Relaxed surfaces of NiV2O6 (P-1)

Miller indices refer to the conventional cell with roughly a = 4.8 Å, b = 7.1 Å, c = 8.8 Å, alpha = 102.2°, beta = 90.2°, gamma = 94.1°. A slab's termination, or an adsorbate's site, needn't be the most stable one. Unless it was free, the lattice is the bulk crystal's, which may come from another functional.

A (100) slab with O added as an adsorbate (Ni6O37V12, net moment 10 μB), relaxed in r2SCAN+U with the first 15 atoms held:
55
Lattice="7.1429 0 0 -1.8484 8.596 0 0 0 25.6052" pbc="T T F"
O -0.474 8.317 5.841
O 0.197 3.34 5.891
O 0.609 5.964 6.232
V 0.745 4.349 6.964
V 0.232 7.563 7.024
O 2.23 3.442 7.688
O 2.876 0.57 7.805
O -0.999 7.256 8.212
O -0.405 4.357 8.278
O 1.826 6.547 8.275
O 0.478 1.587 8.638
V 2.165 1.93 8.557
Ni 4.974 8.492 9.233
Ni 6.145 2.777 9.258
Ni 5.682 5.667 9.293
O 4.055 6.805 9.738
V 2.381 6.519 9.803
O 5.33 1.073 9.865
O 4.681 4.026 9.868
O 2.843 2.104 10.14
O 2.153 4.912 10.529
O 1.539 7.85 10.626
O -0.057 3.313 10.866
O -1.13 8.38 10.881
O -0.296 5.93 10.955
V 3.653 3.874 11.23
V 4.343 0.829 11.265
V 0.489 4.486 11.84
V -0.15 7.552 11.871
O 4.497 2.448 12.166
O 4.193 5.052 12.207
O 3.475 8.538 12.194
O 1.996 3.448 12.49
O 2.633 0.526 12.575
O 1.316 6.256 12.961
O -0.556 4.332 13.191
O -1.16 7.246 13.246
O 0.096 1.513 13.281
V 1.753 1.894 13.297
Ni 5.134 5.53 13.847
Ni 4.49 8.4 13.824
Ni 5.699 2.668 13.906
V 1.995 6.347 14.544
O 3.679 6.709 14.469
O 5.058 1 14.686
O 4.498 3.937 14.827
O 2.194 2.114 14.85
O 1.894 4.817 15.281
O 1.303 7.679 15.443
O -0.498 2.867 15.46
V 4.141 0.533 16.101
V 3.274 3.674 16.05
O 3.641 2.072 16.832
O 3.296 8.469 17.114
O 3.595 4.65 17.237

A (100) slab with O2H added as an adsorbate (HNi6O38V12, net moment 13 μB), relaxed in r2SCAN+U with the first 15 atoms held:
57
Lattice="7.1429 0 0 -1.8484 8.596 0 0 0 25.6052" pbc="T T F"
O -0.474 8.317 5.841
O 0.197 3.34 5.891
O 0.609 5.964 6.232
V 0.745 4.349 6.964
V 0.232 7.563 7.024
O 2.23 3.442 7.688
O 2.876 0.57 7.805
O -0.999 7.256 8.212
O -0.405 4.357 8.278
O 1.826 6.547 8.275
O 0.478 1.587 8.638
V 2.165 1.93 8.557
Ni 4.974 8.492 9.233
Ni 6.145 2.777 9.258
Ni 5.682 5.667 9.293
O 4.057 6.802 9.737
V 2.385 6.508 9.803
O 5.337 1.071 9.88
O 4.682 4.024 9.859
O 2.837 2.112 10.135
O 2.143 4.901 10.544
O 1.569 7.836 10.641
O -0.055 3.302 10.899
O -1.132 8.378 10.858
O -0.288 5.927 10.967
V 3.662 3.885 11.23
V 4.349 0.847 11.281
V -0.154 7.551 11.845
V 0.514 4.477 11.86
O 4.469 2.468 12.149
O 4.207 5.091 12.169
O 5.323 0.015 12.273
O 2.62 0.549 12.492
O 2.012 3.473 12.573
O 1.337 6.271 12.988
O -0.52 4.384 13.223
O -1.154 7.322 13.243
V 1.793 1.87 13.313
O 0.127 1.571 13.38
Ni 5.131 5.62 13.789
Ni 4.503 8.492 13.908
Ni 5.743 2.753 13.977
O 3.678 6.809 14.478
V 1.988 6.482 14.559
O 4.453 4.049 14.723
O 5.153 1.107 14.943
O 2.336 1.824 14.853
O 1.263 7.849 15.267
O 1.914 5.002 15.511
O -0.393 3.343 15.761
V 3.862 0.88 16.066
V 3.439 4.123 16.127
O -0.063 2.41 16.638
O 3.524 2.514 16.869
O 4.11 5.115 17.16
O 4.44 0.118 17.32
H 0.229 2.915 17.424

A (100) slab with O2H added as an adsorbate (HNi6O38V12, net moment 13 μB), relaxed in r2SCAN+U with the first 15 atoms held:
57
Lattice="7.1429 0 0 -1.8484 8.596 0 0 0 25.6052" pbc="T T F"
O -0.474 8.317 5.841
O 0.197 3.34 5.891
O 0.609 5.964 6.232
V 0.745 4.349 6.964
V 0.232 7.563 7.024
O 2.23 3.442 7.688
O 2.876 0.57 7.805
O -0.999 7.256 8.212
O -0.405 4.357 8.278
O 1.826 6.547 8.275
O 0.478 1.587 8.638
V 2.165 1.93 8.557
Ni 4.974 8.492 9.233
Ni 6.145 2.777 9.258
Ni 5.682 5.667 9.293
O 4.055 6.802 9.738
V 2.383 6.508 9.803
O 5.336 1.071 9.876
O 4.681 4.024 9.856
O 2.835 2.111 10.135
O 2.141 4.9 10.543
O 1.565 7.837 10.638
O -0.058 3.304 10.901
O -1.132 8.377 10.859
O -0.291 5.925 10.967
V 3.66 3.884 11.227
V 4.348 0.847 11.277
V -0.156 7.548 11.846
V 0.513 4.476 11.864
O 4.469 2.467 12.144
O 4.207 5.09 12.167
O 5.321 0.013 12.266
O 2.62 0.548 12.495
O 2.012 3.471 12.572
O 1.334 6.27 12.986
O -0.517 4.381 13.23
O -1.156 7.319 13.243
V 1.791 1.866 13.314
O 0.126 1.566 13.377
Ni 5.128 5.617 13.789
Ni 4.5 8.487 13.901
Ni 5.743 2.75 13.977
O 3.675 6.807 14.475
V 1.985 6.481 14.558
O 4.453 4.046 14.721
O 5.143 1.103 14.925
O 2.326 1.823 14.858
O 1.26 7.847 15.272
O 1.913 4.998 15.503
O -0.408 3.293 15.783
V 3.865 0.876 16.06
V 3.436 4.117 16.122
O -0.099 2.318 16.622
O 3.535 2.509 16.866
O 4.099 5.112 17.156
O 4.461 0.117 17.309
H 0.198 2.783 17.429
